Relaxed point defects in ZnMgSiO4 (I212121)

Each is one defect in a periodic cell, named by the atoms that it adds and removes. Nearby atoms may have rearranged, and its site needn't be the most stable one. Unless it was free, the lattice is the bulk crystal's, which may come from another functional.

Mg in place of one Si atom (Mg9O32Si7Zn8, charge -1, atomic moments summing to 0.9 μB), loosely relaxed in r2SCAN:
56
Lattice="0 6.8579 6.5073 0 -6.8579 6.5073 7.0862 0 6.5073" pbc="T T T"
O 0.041 0.125 2.999
Mg 1.816 -0.558 3.288
O 1.385 -1.71 4.822
Zn 4.709 0.003 4.869
O 1.663 1.616 4.975
Si 0.005 5.106 5.691
O 3.538 -3.076 6.398
O 3.547 -0.353 6.398
Mg 1.809 0.563 6.529
O 0.05 -0.342 6.629
O 0.068 6.491 6.555
Si 3.543 -1.715 7.284
O 2.183 -5.107 8.083
Zn 1.162 -3.382 8.075
Zn 5.923 -0.046 8.074
O 2.155 1.717 8.069
O 4.902 1.677 8.082
Zn 1.161 3.425 8.142
O 2.171 -1.683 8.17
O 4.918 -1.748 8.166
O 2.183 5.111 8.238
Si 3.567 -5.123 8.975
Si 3.52 1.694 8.976
O 0.047 0.354 9.674
O 3.566 -6.517 9.827
Mg 5.342 -2.785 9.764
Mg 1.744 -0.644 9.766
O 3.523 3.086 9.829
Mg 5.269 3.993 9.794
O 3.645 -3.755 9.86
O 3.443 0.325 9.86
Si 0 1.714 10.581
Mg 7.085 1.714 10.593
O 1.366 -1.811 11.286
O 5.717 -1.621 11.289
O 5.697 5.139 11.333
Zn 2.418 -3.517 11.417
Zn 4.667 0.085 11.417
Zn 2.376 3.428 11.376
O 5.725 -5.166 11.494
O 1.364 1.737 11.491
O 5.424 1.808 11.488
Si 7.08 -1.678 12.198
O 3.634 -3.06 12.914
O 3.448 -0.37 12.913
Mg 5.318 -4.037 13.05
Mg 1.767 0.609 13.049
Mg 5.276 2.867 13.036
O 7.019 -3.063 13.062
O 7.037 3.769 13.136
Si 3.542 -1.715 13.829
Zn 5.924 0.006 14.648
O 4.93 1.712 14.573
O 4.904 -1.682 14.74
O 7.041 -3.555 16.012
O 7.038 3.075 16.181

Zn in place of one O atom (Mg8O31Si8Zn9, charge +2), loosely relaxed in r2SCAN:
56
Lattice="0 6.8579 6.5073 0 -6.8579 6.5073 7.0862 0 6.5073" pbc="T T T"
O 0.012 0.349 3.035
Mg 1.778 -0.573 3.24
O 1.398 -1.756 4.748
O 1.362 1.768 4.759
Zn 4.693 -0.066 4.925
Si 0.083 -1.753 5.706
Mg 1.822 0.773 6.307
O 3.46 -3.135 6.447
O 3.397 -0.395 6.406
O 0.019 -3.124 6.589
O 0.24 -0.433 6.735
Si 3.482 -1.752 7.306
O 4.871 1.688 7.933
O 2.144 1.726 7.973
Zn 1.208 -3.4 8.141
Zn 5.832 -0.024 8.075
Zn 1.163 3.456 8.113
O 2.127 5.24 8.092
O 2.18 -5.089 8.206
O 4.827 -1.723 8.225
Zn 1.4 -0.899 8.451
Si 3.527 1.716 8.857
Si 3.591 -5.137 9.038
O 6.93 3.088 9.503
O 0.214 0.251 9.591
Mg 5.239 4.084 9.643
Mg 5.415 -2.828 9.747
O 0.037 3.011 9.683
O 3.539 0.345 9.776
O 3.55 3.063 9.792
O 3.527 -6.516 9.912
O 3.704 -3.765 9.904
Si 7.05 1.742 10.413
Si 0.047 1.625 10.535
Mg 2.131 -0.21 10.93
Zn 2.401 -3.421 11.304
O 1.244 -1.863 11.273
Zn 4.845 0.01 11.282
Zn 2.381 3.375 11.335
O 5.611 5.051 11.318
O 5.763 -5.261 11.413
O 5.777 -1.685 11.354
O 5.75 1.691 11.425
O 1.401 1.563 11.513
Si 6.989 5.047 12.215
O 3.299 -0.37 12.633
O 3.575 -3.075 12.837
Mg 5.326 -4.027 12.92
Mg 5.242 2.816 12.965
O 7.041 6.447 13.064
O 6.957 3.737 13.181
Mg 1.592 0.595 13.352
Si 3.481 -1.679 13.667
O 4.897 1.68 14.542
O 4.854 -1.602 14.567
Zn 5.878 0.043 14.616

Zn in place of one O atom (Mg8O31Si8Zn9, charge +4), loosely relaxed in r2SCAN:
56
Lattice="0 6.8579 6.5073 0 -6.8579 6.5073 7.0862 0 6.5073" pbc="T T T"
O 0.001 3.056 3.153
Mg 1.686 -0.506 3.279
O 1.315 -1.603 4.899
Zn 4.698 0.007 4.928
O 1.378 1.588 4.875
Si 0.024 5.127 5.605
O 3.623 -2.992 6.439
O 3.577 -0.298 6.516
Mg 1.748 0.51 6.484
Si 3.542 -1.669 7.406
Zn 5.889 0.079 7.818
O 2.025 1.749 7.967
Si 3.422 4.481 7.956
O 2.089 -5.278 8.08
Zn 1.202 -3.468 8.145
O 4.874 1.712 8.089
Zn 0.911 3.409 8.095
O 2.137 -1.727 8.227
O 2.022 5.231 8.17
O 4.851 -1.597 8.459
Si 3.402 1.761 8.807
Si 3.495 -5.285 8.912
O 3.45 3.374 9.385
O 6.927 0.317 9.633
O 3.559 -6.623 9.84
O 3.593 -3.916 9.788
Mg 1.784 -0.623 9.788
O 0.142 0.408 9.796
Mg 5.394 3.941 9.762
Mg 5.25 -2.946 9.933
O 3.356 0.574 9.925
Zn 5.05 -0.222 10.156
Si 7.078 1.706 10.54
Si 0.027 1.789 10.65
O 5.759 5.179 11.18
Zn 2.405 -3.522 11.424
O 1.494 -1.736 11.373
O 5.667 1.706 11.447
O 5.694 -5.103 11.477
O 5.595 -1.581 11.498
O 1.408 1.87 11.538
Zn 2.319 3.564 11.519
Si 7.066 -1.719 12.339
Zn 5.27 0.226 12.708
Mg 5.307 -4.029 13.036
Mg 1.637 0.594 13.003
Mg 5.279 2.918 12.991
O 6.976 3.793 13.041
O 7.082 6.513 12.976
O 3.513 -3.192 13.066
O 7.026 -3.1 13.162
O 7.038 -0.371 13.302
O 4.753 1.394 14.273
O 4.879 -1.718 14.719
Zn 5.898 -0.166 15.164
O 6.99 3.12 16.21

Zn in place of one O atom (Mg8O31Si8Zn9, charge -2), loosely relaxed in r2SCAN:
56
Lattice="0 6.8579 6.5073 0 -6.8579 6.5073 7.0862 0 6.5073" pbc="T T T"
Mg 1.863 -0.427 3.058
O 1.37 -1.692 4.456
O 1.331 1.845 4.772
Zn 5.008 0.106 4.905
O 0.042 -0.073 6.047
O 3.605 -0.253 6.203
O 0.024 -2.728 6.431
Mg 1.848 0.711 6.359
Si 3.43 -1.633 7.112
Zn 1.179 -1.644 7.78
O 2.059 1.814 7.99
Zn 5.766 0.043 8.143
O 4.738 1.684 8.094
O 2.154 5.149 8.088
O 4.692 -1.603 8.211
O 2.328 -5.497 8.258
Zn 1.109 3.487 8.29
Si 3.84 -5.458 8.946
Zn 1.622 -3.627 8.853
Si 3.371 1.734 8.969
O 6.786 2.89 9.445
Mg 5.29 -2.796 9.62
O 7.084 0.288 9.606
Mg 5.231 4.038 9.786
O 3.937 -4.124 9.861
O 3.21 0.395 9.901
O 3.458 3.104 9.854
Mg 1.471 -0.584 9.962
Si 6.973 1.658 10.484
O 5.634 -1.592 11.063
Zn 2.484 -3.354 11.154
Zn 4.569 0.029 11.296
O 5.586 1.718 11.356
Zn 2.372 3.547 11.443
O 5.775 5.059 11.354
O 1.376 -1.673 11.59
O 1.382 1.879 11.724
Si 7.075 -1.525 11.837
O 5.76 -4.941 11.89
Si 7.039 5.098 12.371
O 3.568 -3.091 12.737
O 3.72 3.793 12.81
O 3.493 -0.366 12.853
Mg 5.322 2.699 12.994
Mg 1.737 0.504 13.079
O 7.035 6.494 13.229
O 6.927 3.77 13.317
Mg 5.41 -3.722 13.358
Si 3.514 -1.768 13.68
O 5.108 1.391 14.434
O 4.89 -1.956 14.549
Zn 6.386 -0.217 14.686
O 7.002 3.116 16.317
O 3.783 0.064 16.371
O 6.923 0.476 16.671
Si 7.046 1.902 17.417

Zn in place of one O atom (Mg8O31Si8Zn9, charge -4), loosely relaxed in r2SCAN:
56
Lattice="0 6.8579 6.5073 0 -6.8579 6.5073 7.0862 0 6.5073" pbc="T T T"
Mg 1.912 -0.609 3.081
O 0.214 0.446 3.118
Si 0.115 1.836 3.975
O 1.488 -1.712 4.661
Zn 4.706 0.067 4.771
O 1.305 1.854 5.068
Si 0.068 -1.666 5.495
O 3.646 -3.012 6.35
O 3.58 -0.327 6.34
O 0.007 -3.038 6.397
Mg 1.883 0.599 6.41
O 0.251 -0.393 6.482
O 0.045 6.47 6.718
Si 3.597 -1.667 7.269
Zn 1.098 -3.198 8.029
O 2.159 1.652 8.029
O 1.975 -4.874 8.093
O 2.193 -1.591 8.124
O 4.899 1.601 8.094
Zn 1.019 3.272 8.098
O 4.911 -1.622 8.221
Zn 5.965 -0.019 8.274
O 2.203 4.752 8.377
Si 3.51 -5.048 8.84
Si 3.506 1.633 8.963
O 0.098 -3.636 9.624
Mg 5.25 -2.941 9.662
O 0.066 0.385 9.658
O 3.37 -3.611 9.822
Mg 1.748 -0.631 9.792
O 3.467 0.241 9.787
O 0.052 3.115 9.776
O 3.507 2.897 9.969
Mg 5.304 3.73 10.011
O 3.341 -6.222 10.068
O 5.842 -1.624 11.042
O 5.737 1.981 11.169
O 5.709 5.225 11.294
Zn 2.372 -3.363 11.38
O 1.301 -1.69 11.373
Zn 4.591 0.057 11.432
Zn 2.34 3.381 11.438
O 5.735 -5.123 11.543
O 1.336 1.681 11.51
Si 7.022 5.141 12.274
O 3.525 -3.255 12.88
Mg 5.192 2.51 13.024
Mg 1.706 0.71 13.125
O 6.893 3.763 13.133
Mg 5.344 -3.931 13.197
Zn 3.983 0.174 13.552
Si 3.611 -1.969 13.965
Zn 5.994 -0.08 14.555
O 4.986 -2.532 14.732
O 5.048 2.383 14.958
Si 7.073 1.725 17.104

Zn in place of one O atom (Mg8O31Si8Zn9, charge +3, atomic moments summing to 0.6 μB), loosely relaxed in r2SCAN:
56
Lattice="0 6.8579 6.5073 0 -6.8579 6.5073 7.0862 0 6.5073" pbc="T T T"
Mg 1.664 -0.493 3.285
O 1.296 -1.537 4.948
Zn 4.684 -0.012 4.902
O 1.333 1.645 4.914
Si 0.071 5.16 5.687
O 3.581 -2.999 6.407
Mg 1.661 0.427 6.429
O 3.528 -0.306 6.461
O 0.108 6.54 6.549
Si 3.515 -1.662 7.355
Zn 5.945 0.029 7.885
O 2.059 1.697 7.871
O 4.907 1.648 7.965
Si 3.503 4.488 8.012
O 2.124 -5.24 8.065
Zn 1.172 -3.469 8.128
Zn 1.024 3.366 8.112
O 2.099 -1.701 8.17
O 2.082 5.213 8.227
O 4.856 -1.662 8.357
Si 3.45 1.709 8.695
Si 3.485 -5.215 8.975
O 3.49 3.289 9.326
O 7.072 3.069 9.63
O 6.88 0.326 9.724
Mg 5.298 -3.049 9.787
Mg 1.812 -0.666 9.787
O 0.167 0.345 9.751
O 3.391 0.51 9.795
O 3.493 -6.563 9.883
O 3.538 -3.852 9.865
Mg 5.364 3.911 9.925
Zn 5.001 -0.307 10.297
Si 0.067 1.715 10.624
Si 7.038 1.755 10.572
O 5.626 -1.825 11.297
O 5.767 5.173 11.327
O 5.721 -5.158 11.422
O 1.507 -1.723 11.397
O 5.622 1.895 11.439
Zn 2.421 -3.504 11.506
O 1.426 1.795 11.54
Zn 2.169 3.548 11.631
Si 6.953 -1.699 12.26
Zn 4.851 0.429 12.712
Mg 5.342 -4.046 12.961
Mg 1.848 0.498 12.988
Mg 5.311 3.036 13.043
O 3.59 -3.137 13.095
O 7.025 -3.055 13.141
O 6.789 -0.29 13.119
O 7.048 3.823 13.118
O 4.846 1.607 14.468
O 4.919 -1.714 14.92
Zn 5.953 -0.115 15.002
O 7.083 3.06 16.202

Zn in place of one O atom (Mg8O31Si8Zn9, charge +1, atomic moments summing to 0.6 μB), relaxed in r2SCAN:
56
Lattice="0 6.8579 6.5073 0 -6.8579 6.5073 7.0862 0 6.5073" pbc="T T T"
Mg 1.769 -0.595 3.248
O 1.391 -1.801 4.742
Zn 4.725 -0.022 4.846
O 1.365 1.722 4.859
Si 0.07 -1.814 5.695
O 3.526 -0.31 6.328
Mg 1.86 0.713 6.419
O 3.516 -3.045 6.465
O 0.248 -0.495 6.708
Si 3.515 -1.625 7.314
O 4.904 1.731 7.92
O 2.204 1.815 7.99
Zn 5.878 0.028 8.107
Zn 1.165 3.482 8.079
O 2.131 5.235 8.097
O 2.134 -5.113 8.187
Zn 0.965 -3.532 8.249
O 4.894 -1.672 8.214
Zn 1.366 -1.244 8.399
Si 3.579 1.769 8.875
Si 3.555 -5.144 9.011
O 0.27 0.305 9.562
O 0.012 3.053 9.619
Mg 5.27 4.148 9.616
Mg 5.383 -2.813 9.725
O 7.071 0.283 9.663
O 6.782 2.941 9.668
O 3.611 0.415 9.804
O 3.617 3.104 9.828
O 3.497 -6.521 9.879
O 3.681 -3.781 9.891
Si 0.061 1.678 10.479
Si 7.012 1.641 10.586
Mg 2.065 -0.18 10.749
O 5.774 -5.225 11.349
Zn 2.354 -3.435 11.276
O 1.269 -1.832 11.301
Zn 4.797 -0.043 11.337
O 5.658 5.12 11.267
O 5.753 -1.734 11.355
Zn 2.456 3.4 11.385
O 1.422 1.613 11.452
O 5.774 1.558 11.653
Si 6.998 5.094 12.208
O 3.258 -0.367 12.609
O 3.549 -3.055 12.806
Mg 5.269 -4.034 12.851
O 7.06 -3.211 13.039
Mg 5.236 2.845 13.025
O 7.06 6.492 13.066
Mg 1.619 0.644 13.247
O 6.947 3.776 13.159
Si 3.462 -1.665 13.644
O 4.843 -1.571 14.53
O 4.876 1.654 14.543
Zn 5.95 0.045 14.6

Zn in place of one O atom (Mg8O31Si8Zn9, charge -1, atomic moments summing to 0.6 μB), loosely relaxed in r2SCAN:
56
Lattice="0 6.8579 6.5073 0 -6.8579 6.5073 7.0862 0 6.5073" pbc="T T T"
Mg 1.861 -0.444 3.091
O 0.016 0.304 3.081
O 1.37 -1.735 4.462
O 1.377 1.807 4.774
Zn 4.952 0.071 4.962
Si 0.003 -1.561 5.347
O 0.104 -0.135 6.121
O 3.534 -0.329 6.266
O 0.025 -2.769 6.447
Mg 1.854 0.738 6.381
Si 3.435 -1.723 7.162
Zn 1.099 -1.593 7.808
O 2.096 1.814 8.016
Zn 5.808 0.006 8.116
O 4.808 1.684 8.094
O 2.159 5.161 8.109
O 2.302 -5.482 8.221
O 4.735 -1.648 8.198
Zn 1.113 3.492 8.289
Zn 1.645 -3.653 8.661
Si 3.78 -5.391 8.962
Si 3.432 1.736 8.964
O 6.916 2.953 9.482
Mg 5.261 -2.799 9.663
O 3.715 -3.968 9.788
Mg 5.28 4.031 9.78
O 3.734 -6.685 9.925
O 3.274 0.395 9.894
O 3.517 3.102 9.852
Mg 1.48 -0.439 9.962
Si 7.025 1.666 10.475
O 5.647 -1.587 11.088
Zn 2.456 -3.404 11.285
Zn 4.604 0.047 11.314
O 1.364 -1.748 11.436
O 5.651 1.721 11.36
Zn 2.384 3.501 11.407
O 5.736 5.049 11.37
O 1.346 1.842 11.659
O 5.677 -4.922 11.823
Si 7.061 5.073 12.308
O 3.583 -3.08 12.795
O 3.479 -0.362 12.84
O 3.689 3.729 12.826
Mg 5.349 2.712 12.999
Mg 1.739 0.526 13.063
O 7.074 6.469 13.167
Mg 5.408 -3.731 13.333
O 6.998 3.742 13.252
Si 3.521 -1.738 13.712
O 5.079 1.465 14.497
O 4.903 -1.885 14.583
Zn 6.296 -0.203 14.748
O 6.964 3.107 16.282
O 6.85 0.458 16.662
Si 6.99 1.895 17.381

Zn in place of one O atom (Mg8O31Si8Zn9, charge -3, atomic moments summing to 0.5 μB), loosely relaxed in r2SCAN:
56
Lattice="0 6.8579 6.5073 0 -6.8579 6.5073 7.0862 0 6.5073" pbc="T T T"
O 0.205 0.447 3.053
Mg 1.87 -0.597 3.169
Si 0.13 1.818 3.93
O 1.471 -1.694 4.723
Zn 4.724 0.048 4.802
O 1.333 1.783 5.009
Si 0.045 -1.662 5.553
O 3.684 -3.024 6.304
O 3.57 -0.335 6.342
Mg 1.858 0.571 6.415
O 0.242 -0.416 6.565
O 0.03 6.474 6.694
Si 3.61 -1.696 7.243
Zn 1.151 -3.335 7.942
O 2.182 -4.978 8.048
O 2.126 1.687 7.983
O 2.213 -1.701 8.103
O 4.881 1.619 8.079
Zn 1.022 3.314 8.124
O 4.916 -1.632 8.21
Zn 5.939 -0.001 8.215
O 2.184 4.824 8.428
Si 3.467 1.644 8.915
Si 3.503 -4.914 9.05
O 0.16 -3.67 9.56
Mg 5.264 -2.894 9.69
Mg 1.72 -0.713 9.73
O 3.403 0.234 9.706
O 0.086 0.396 9.694
O 0.02 3.113 9.768
O 3.493 2.89 9.941
O 3.402 -6.264 10.003
O 3.366 -3.568 9.996
Mg 5.324 3.704 9.988
O 5.832 -1.592 11.083
O 5.764 2.005 11.13
Zn 4.573 0.158 11.281
O 5.712 5.201 11.276
O 1.301 -1.665 11.387
Zn 2.357 3.4 11.413
O 5.705 -5.121 11.538
Zn 2.283 -3.355 11.516
O 1.314 1.736 11.563
Si 7.008 5.14 12.266
O 7.064 -3.054 12.924
O 3.484 -3.219 12.954
Mg 1.761 0.588 13.036
Mg 5.217 2.519 13.014
O 6.917 3.751 13.122
Mg 5.31 -3.904 13.197
Zn 4.098 0.115 13.451
Si 3.589 -1.943 14.032
Zn 6.012 -0.007 14.624
O 4.977 -2.479 14.76
O 4.943 2.406 14.959
Si 7.072 1.742 17.136

Zn in place of one Si atom (Mg8O32Si7Zn9, charge -2), relaxed in r2SCAN:
56
Lattice="0 6.8579 6.5073 0 -6.8579 6.5073 7.0862 0 6.5073" pbc="T T T"
Mg 1.778 -0.449 3.333
O 1.378 -1.703 4.836
Zn 4.717 -0.006 4.867
O 1.708 1.551 4.905
Si 0.018 5.119 5.7
O 3.553 -3.075 6.377
O 3.528 -0.356 6.376
Mg 1.78 0.559 6.504
O 0.025 -0.351 6.64
O 0.054 6.511 6.553
Si 3.542 -1.715 7.268
O 2.221 -5.119 8.064
Zn 1.15 -3.419 8.092
O 4.914 -1.742 8.147
Zn 5.938 -0.009 8.09
O 2.117 1.707 8.053
O 4.863 1.687 8.059
O 2.176 -1.689 8.154
Zn 1.189 3.464 8.169
O 2.177 5.176 8.253
Si 3.601 -5.119 8.958
Si 3.486 1.689 8.958
O 0.035 -3.452 9.571
O 7.044 0.019 9.575
O 0.04 0.353 9.687
O 3.618 -6.525 9.793
Mg 5.361 -2.745 9.754
Mg 1.725 -0.681 9.755
O 3.473 3.095 9.794
Mg 5.307 3.889 9.837
O 3.671 -3.756 9.854
O 3.417 0.326 9.854
Zn 7.083 1.714 10.502
Si 0 1.714 10.596
O 5.705 5.132 11.349
Zn 2.36 -3.524 11.376
O 1.421 -1.742 11.361
O 5.661 -1.692 11.367
Zn 4.724 0.092 11.379
O 5.378 1.872 11.422
Zn 2.368 3.439 11.371
O 5.724 -5.163 11.508
O 1.366 1.734 11.503
Si 7.068 -1.691 12.207
O 3.563 -3.071 12.936
O 3.517 -0.36 12.934
Mg 5.292 -3.993 13.043
Mg 1.793 0.569 13.043
Mg 5.305 2.874 13.012
O 7.035 -3.083 13.06
O 7.064 3.779 13.147
Si 3.541 -1.715 13.846
O 4.967 1.722 14.555
Zn 5.897 -0.032 14.674
O 4.911 -1.746 14.753
O 7.043 3.075 16.194

Si in place of one O atom (Mg8O31Si9Zn8, charge +2), loosely relaxed in r2SCAN:
56
Lattice="0 6.8579 6.5073 0 -6.8579 6.5073 7.0862 0 6.5073" pbc="T T T"
O 0.074 3.046 3.12
O 0.064 0.348 3.193
Mg 1.75 -0.66 3.345
Si 0.112 1.719 4.085
O 1.342 -1.914 4.752
Zn 4.76 0.011 4.94
O 1.496 1.709 4.949
Si 0.046 -1.835 5.705
Si 0.115 5.242 5.742
O 3.49 -0.392 6.339
Mg 0.663 -5.291 6.526
O 3.544 -3.131 6.456
O 0.075 -3.245 6.646
O 0.159 -0.497 6.628
Mg 1.817 0.591 6.551
O 0.116 3.841 6.588
O 0.096 6.582 6.68
Si 3.562 -1.712 7.28
O 2.321 -5.495 7.754
O 4.995 1.712 7.903
O 4.983 -1.785 8.098
Zn 5.909 -0.054 8.197
O 2.213 1.658 8.153
Zn 1.139 3.334 8.154
Zn 1.063 -2.936 8.339
O 2.269 -1.55 8.292
O 2.212 4.883 8.541
Si 3.687 1.689 8.89
Si 3.5 -5.246 8.982
O 3.525 -3.826 9.718
O 3.775 0.269 9.702
Mg 5.201 -2.715 9.785
O 3.49 -6.541 9.927
Mg 1.879 -0.297 9.866
O 3.765 2.958 9.898
Mg 5.415 3.95 9.92
O 1.337 1.763 11.196
O 1.44 -1.611 11.275
Zn 2.525 3.37 11.309
Zn 2.335 -3.358 11.405
Zn 4.753 0.203 11.353
O 5.787 5.18 11.393
O 5.676 -1.787 11.451
O 5.872 1.84 11.516
O 5.801 -5.133 11.556
O 3.467 -2.965 12.935
Mg 5.208 -3.811 12.991
Mg 5.417 2.997 13.065
Si 3.509 0.435 13.299
Si 3.491 -1.784 14.079
O 4.732 1.337 14.328
Zn 6.047 -0.268 14.638
O 5.018 -1.934 14.745
O 6.726 2.975 15.909
O 7.057 0.305 16.12
Si 6.981 1.725 16.903

Si in place of one O atom (Mg8O31Si9Zn8, charge +4), loosely relaxed in r2SCAN:
56
Lattice="0 6.8579 6.5073 0 -6.8579 6.5073 7.0862 0 6.5073" pbc="T T T"
Mg 1.862 -0.638 3.167
O 0.188 0.317 3.244
Si 0.059 1.623 4.199
O 1.429 -1.913 4.575
Zn 4.469 0.38 4.846
O 1.47 1.711 5.041
Si 0.092 5.203 5.914
O 3.361 -0.473 6.131
Si 4.297 -1.731 6.481
O 0.114 -0.658 6.542
Mg 1.758 0.549 6.555
O 0.091 3.758 6.658
O 0.263 6.513 6.83
O 5.012 -1.689 7.912
O 4.902 1.487 7.946
O 2.04 -4.859 7.98
O 2.17 1.613 8.115
Zn 1.283 3.397 8.21
Zn 6.065 -0.031 8.293
O 2.466 4.988 8.318
Si 3.334 -4.87 8.92
Zn 1.369 -3.138 8.896
Si 3.604 1.573 8.923
Mg 5.189 -2.868 9.483
O 3.506 -6.355 9.662
O 3.203 -3.498 9.822
O 3.519 0.22 9.844
O 3.706 2.932 9.814
O 6.93 3.021 9.902
Mg 1.662 -0.247 10.035
Mg 5.276 3.974 10.118
O 5.687 -1.651 10.955
O 1.29 -1.668 11.315
O 1.343 1.566 11.295
Zn 2.427 3.26 11.257
O 5.661 -5.047 11.359
Zn 4.652 -0.042 11.373
Zn 2.314 -3.376 11.628
Si 7.065 -1.806 11.729
O 5.84 1.463 11.67
O 5.582 5.304 11.748
O 3.811 3.651 12.591
O 3.784 -3.017 12.854
O 6.855 -2.99 12.932
Mg 5.316 -4.194 13.025
Mg 1.84 0.736 13.044
O 3.689 -0.26 13.126
Mg 5.511 2.682 13.081
Si 3.704 -1.739 13.818
Si 6.972 -1.873 14.192
O 5.286 -1.738 14.717
O 4.829 2.142 14.777
Zn 5.326 0.285 15.032
O 6.942 0.39 16.054
O 7.039 3.145 16.126
Si 7.02 1.767 16.96

Si in place of one O atom (Mg8O31Si9Zn8, charge -2), loosely relaxed in r2SCAN:
56
Lattice="0 6.8579 6.5073 0 -6.8579 6.5073 7.0862 0 6.5073" pbc="T T T"
O 0.145 0.425 3.142
Mg 1.841 -0.6 3.19
O 0.098 3.192 3.164
Si 0.102 1.809 4.021
O 1.489 -1.758 4.713
Zn 4.677 0.049 4.815
O 1.346 1.772 5.063
Si 0.084 -1.766 5.549
O 3.597 -3.033 6.341
O 3.525 -0.326 6.346
O 0.055 -3.147 6.444
O 0.162 -0.485 6.542
Mg 1.792 0.544 6.504
O 0.03 6.516 6.731
Si 3.567 -1.68 7.258
O 2.161 1.671 8.046
Zn 1.093 -3.188 8.114
O 4.943 1.676 8.054
Zn 1.13 3.36 8.106
O 2.052 -4.875 8.178
O 4.91 -1.663 8.182
O 2.194 -1.603 8.165
Zn 5.912 -0.014 8.245
O 2.256 4.908 8.381
Si 3.547 1.668 8.919
Si 3.457 -4.918 9.047
Mg 5.278 -2.964 9.63
O 3.545 0.259 9.72
O 0.031 3.077 9.674
Mg 1.757 -0.543 9.811
O 3.419 -6.322 9.92
O 3.553 2.948 9.908
O 3.413 -3.599 10.041
Mg 5.335 3.779 10.016
O 5.873 -1.752 11.076
Zn 4.778 -0.051 11.211
O 5.74 1.944 11.255
O 5.703 5.223 11.345
O 1.313 -1.647 11.381
O 1.339 1.595 11.358
Zn 2.358 3.328 11.377
O 5.728 -5.149 11.459
Zn 2.304 -3.339 11.542
Si 7.04 5.184 12.29
O 3.557 -3.221 12.989
Mg 5.241 2.664 13.044
Mg 5.356 -3.974 13.076
Mg 1.584 0.847 13.137
O 6.967 3.793 13.149
Si 3.929 0.137 13.219
Si 3.656 -1.907 13.992
Zn 5.853 -0.18 14.502
O 5.074 -2.244 14.8
O 4.913 2.325 14.923
O 7.047 0.333 16.036
Si 7.043 1.677 16.984

Si in place of one O atom (Mg8O31Si9Zn8, charge +3, atomic moments summing to 0.5 μB), loosely relaxed in r2SCAN:
56
Lattice="0 6.8579 6.5073 0 -6.8579 6.5073 7.0862 0 6.5073" pbc="T T T"
Mg 1.73 -0.652 3.349
Si 0.067 1.718 4.128
O 1.341 -1.959 4.72
O 1.485 1.705 4.936
Zn 4.756 -0.003 4.954
Si 0.079 -1.875 5.716
Si 0.127 5.243 5.75
O 3.476 -0.405 6.344
Mg 0.613 -5.284 6.526
O 3.524 -3.147 6.475
O 0.176 -0.504 6.588
Mg 1.827 0.61 6.558
O 0.149 3.835 6.584
O 0.07 -3.257 6.682
O 0.102 6.58 6.689
Si 3.539 -1.722 7.291
O 2.28 -5.492 7.794
O 4.987 1.688 7.923
O 4.967 -1.795 8.108
Zn 5.907 -0.071 8.173
O 2.227 1.665 8.177
Zn 1.17 3.355 8.16
O 2.253 -1.56 8.31
Zn 1.042 -2.946 8.405
O 2.197 5.007 8.41
Si 3.694 1.701 8.932
Si 3.489 -5.245 9.01
O 3.526 -3.827 9.731
O 7.085 3.044 9.674
Mg 5.222 -2.766 9.769
O 3.756 0.319 9.824
O 7.071 0.324 9.762
O 3.497 -6.556 9.923
Mg 1.881 -0.307 9.869
O 3.766 3.029 9.867
Mg 5.389 4.06 9.873
Zn 5.027 0.019 11.222
O 1.357 1.742 11.219
O 1.445 -1.607 11.277
Zn 2.542 3.355 11.317
Zn 2.304 -3.362 11.383
O 5.782 5.163 11.426
O 5.698 -1.841 11.451
O 5.825 -5.156 11.555
O 5.845 1.758 11.616
O 3.494 -2.975 12.883
Mg 5.206 -3.876 12.97
Mg 5.425 3.081 13.046
Si 3.45 0.567 13.291
Si 3.506 -1.799 13.993
O 4.687 1.359 14.286
Zn 6.084 -0.183 14.583
O 4.989 -1.815 14.697
O 6.764 2.958 15.908
O 7.062 0.291 16.114
Si 7.009 1.707 16.904

Si in place of one O atom (Mg8O31Si9Zn8, charge +1, atomic moments summing to 0.5 μB), loosely relaxed in r2SCAN:
56
Lattice="0 6.8579 6.5073 0 -6.8579 6.5073 7.0862 0 6.5073" pbc="T T T"
Mg 1.69 -0.619 3.318
Si 0.063 1.751 4.161
O 1.387 -1.916 4.739
Zn 4.701 0.052 4.933
O 1.495 1.722 4.953
Si 0.121 -1.905 5.739
Si 0.113 5.279 5.739
O 3.566 -3.109 6.424
O 3.473 -0.384 6.376
Mg 0.936 -5.343 6.506
Mg 1.806 0.6 6.545
O 0.184 -0.53 6.613
O 0.1 3.878 6.581
O 0.156 -3.305 6.656
O 0.119 6.613 6.693
Si 3.551 -1.72 7.295
O 4.99 1.721 7.856
O 4.986 -1.781 8.103
Zn 1.173 3.336 8.111
O 1.966 -5.084 8.215
Zn 5.91 -0.014 8.161
O 2.23 1.654 8.153
O 2.26 -1.644 8.309
Zn 1.193 -3.207 8.397
O 2.208 4.894 8.542
Si 3.715 1.688 8.879
Si 3.378 -5.201 9.03
O 3.796 0.266 9.687
Mg 5.254 -2.745 9.771
Mg 1.876 -0.327 9.811
O 7.013 0.335 9.816
O 7.07 3.1 9.759
O 3.443 -6.546 9.924
O 3.639 -3.832 9.851
O 3.823 2.956 9.887
Mg 5.399 4.073 9.905
O 1.32 1.793 11.092
O 1.45 -1.583 11.285
Zn 4.947 0.073 11.275
Zn 2.562 3.361 11.274
Zn 2.36 -3.338 11.392
O 5.788 5.267 11.394
O 5.779 -5.137 11.469
O 5.756 -1.944 11.471
O 5.893 1.796 11.684
Mg 5.264 -3.809 12.928
O 3.465 -3.007 12.957
Si 3.54 0.33 13.067
Mg 5.405 2.991 13.159
Si 3.474 -1.771 14.047
O 4.516 1.35 14.285
Zn 5.974 -0.204 14.537
O 4.991 -1.885 14.728
O 6.704 2.917 15.778
O 7.044 0.288 16.035
Si 6.959 1.702 16.831
